Relaxed structures from a DFT study of perovskite SrTiO3 with 1 In for Ti and 1 interstitial H in 4 formula units; lowest arrangement found, stress-free

They can include metastable forms, forms that only their symmetry keeps from distorting, and reference structures, such as a clean host or a free molecule. Many lattices were held, and may come from another functional. Learned potentials proposed many of the starting structures, and made any amorphous part.

A crystal, started in the perovskite structure (1 H, 1 In, 12 O, 4 Sr and 3 Ti atoms), loosely relaxed in PBEsol with the lattice free:
21
Lattice="4.0237 3.8953 -0.0059 4.005 -3.8764 0.0003 0.0056 0.0062 -8.04" pbc="T T T"
O 5.632 0.143 -6.258
O 4.137 2.556 -6.086
O 3.99 -2.263 -5.991
H 3.809 -1.264 -5.998
In 2.121 1.914 -6.037
O 2.671 -0.141 -5.941
Ti 5.835 1.955 -5.925
O 5.917 1.829 -4.058
O 6.104 -1.759 -3.926
Sr 7.928 0.063 -3.868
Sr 4.001 0.06 -3.82
O 1.976 0.022 -2.197
O 4.013 -1.86 -2.074
Ti 5.913 -1.893 -2.018
O 4.043 1.953 -1.971
O 6.061 0.055 -1.906
Ti 5.914 2.023 -1.917
O 2.05 -1.77 -0.075
Sr 3.941 0.055 -0.147
Sr 7.894 0.115 -0.081
O 1.992 1.79 -0.128

A crystal, started in the perovskite structure (1 H, 1 In, 12 O, 4 Sr and 3 Ti atoms), relaxed in PBEsol with the lattice free:
21
Lattice="3.9282 3.8552 -0.0059 3.948 -3.875 -0.0043 0.0101 0.0017 -8.1957" pbc="T T T"
O 3.897 -1.337 -6.176
H 3.936 -0.308 -6.151
O 1.478 -0.145 -6.161
O 6.519 0.117 -6.182
O 4.054 1.22 -6.153
In 2.036 1.923 -6.151
Ti 5.832 1.879 -5.987
O 5.901 1.897 -4.132
Sr 3.963 -3.84 -3.996
O 5.919 -1.935 -3.998
Sr 3.939 0.014 -3.825
O 3.933 -2.021 -2.064
Ti 5.929 -1.919 -2.064
O 2.081 -0.006 -2.082
O 5.794 0.005 -2.074
O 3.949 2.027 -2.081
Ti 1.986 -1.917 -1.927
Sr 3.948 0.025 -0.25
Sr 3.973 -3.842 -0.052
O 1.991 1.925 -0.131
O 5.889 1.922 -0.101

A crystal, started in the perovskite structure (1 H, 1 In, 12 O, 4 Sr and 3 Ti atoms), relaxed in r2SCAN+rVV10 with the lattice free:
21
Lattice="3.9395 3.8635 -0.0065 3.9567 -3.8807 -0.0046 0.0111 0.002 -8.1923" pbc="T T T"
O 3.913 -1.366 -6.171
O 1.504 -0.136 -6.16
O 6.52 0.116 -6.177
O 4.066 1.252 -6.154
H 3.94 -0.369 -6.148
In 2.05 1.928 -6.148
Ti 5.836 1.882 -5.993
O 5.914 1.909 -4.132
Sr 3.972 -3.842 -3.998
O 5.939 -1.934 -3.999
Sr 3.946 0.02 -3.83
O 3.945 -2 -2.065
Ti 5.941 -1.916 -2.062
O 2.068 -0.001 -2.078
O 5.832 0.011 -2.074
O 3.961 2.017 -2.074
Ti 1.988 -1.916 -1.93
Sr 3.956 0.029 -0.244
Sr 3.979 -3.843 -0.053
O 1.993 1.937 -0.127
O 5.911 1.929 -0.101

A crystal, started in the perovskite structure (1 H, 1 In, 12 O, 4 Sr and 3 Ti atoms), relaxed in LDA with the lattice free:
21
Lattice="3.8844 3.8208 -0.0048 3.9072 -3.8437 -0.003 0.0077 0.0018 -8.097" pbc="T T T"
O 3.851 -1.309 -6.095
H 3.895 -0.265 -6.076
O 1.448 -0.142 -6.087
O 6.451 0.11 -6.101
O 4.005 1.198 -6.079
In 2.004 1.905 -6.078
Ti 5.779 1.864 -5.934
O 5.839 1.883 -4.071
O 5.859 -1.925 -3.952
Sr 3.92 -3.816 -3.95
Sr 3.897 0.007 -3.782
O 2.065 -0.007 -2.051
O 3.908 2.01 -2.051
O 3.895 -2.012 -2.038
Ti 5.861 -1.912 -2.038
O 5.732 0.001 -2.047
Ti 1.961 -1.907 -1.915
Sr 3.903 0.015 -0.246
Sr 3.927 -3.818 -0.058
O 1.967 1.91 -0.123
O 5.829 1.898 -0.08

A crystal, started in the perovskite structure (1 H, 1 In, 12 O, 4 Sr and 3 Ti atoms), loosely relaxed in PBEsol with the lattice free:
21
Lattice="3.9805 3.9877 0.0871 3.961 -3.9683 -0.0555 -0.0316 -0.1415 -7.9477" pbc="T T T"
Sr 4.149 -3.791 -7.888
O 1.818 -1.738 -7.866
Sr 3.909 0.074 -7.925
O 2.067 1.813 -7.887
O 5.941 0.004 -6.203
O 3.948 -1.965 -6.081
Ti 6.016 -1.845 -6.065
Ti 2.037 -1.889 -5.992
O 3.921 2.02 -5.8
O 1.961 0.008 -5.749
Sr 3.912 -3.988 -4.172
Sr 3.967 0.039 -4.062
O 5.832 -1.674 -4.04
O 6.038 1.693 -4.026
Ti 5.901 -2.052 -2.242
O 1.569 0.142 -2.233
O 3.832 1.678 -2.125
In 1.964 -1.929 -2.02
O 4.067 -1.552 -1.89
O 6.305 -0.05 -1.548
H 6.176 -0.639 -0.718

A crystal, started in the perovskite structure (1 H, 1 In, 12 O, 4 Sr and 3 Ti atoms), loosely relaxed in PBEsol with the lattice free:
21
Lattice="4.0119 3.946 -0.0545 3.982 -3.9161 0.0256 0.0288 0.08 -8.0082" pbc="T T T"
O 5.882 -1.513 -7.989
Sr 3.859 0.002 -7.993
Sr 3.995 3.915 -8.015
O 2.261 -2.097 -7.887
O 1.945 0.174 -6.27
O 4.062 1.973 -6.253
Ti 5.927 -1.883 -6.09
Ti 5.926 1.96 -6.059
O 4.098 -1.738 -5.875
O 6.165 0.105 -5.765
O 1.896 -1.579 -4.144
O 2.206 1.819 -4.106
Sr 4.162 -3.681 -4.04
Sr 3.988 0.079 -4.009
H 6.226 -1.147 -3.698
O 6.256 -0.132 -2.538
O 4.105 -1.689 -2.18
In 5.993 1.936 -2.073
O 3.888 1.706 -1.8
Ti 1.979 1.941 -1.821
O 1.725 0.109 -1.749
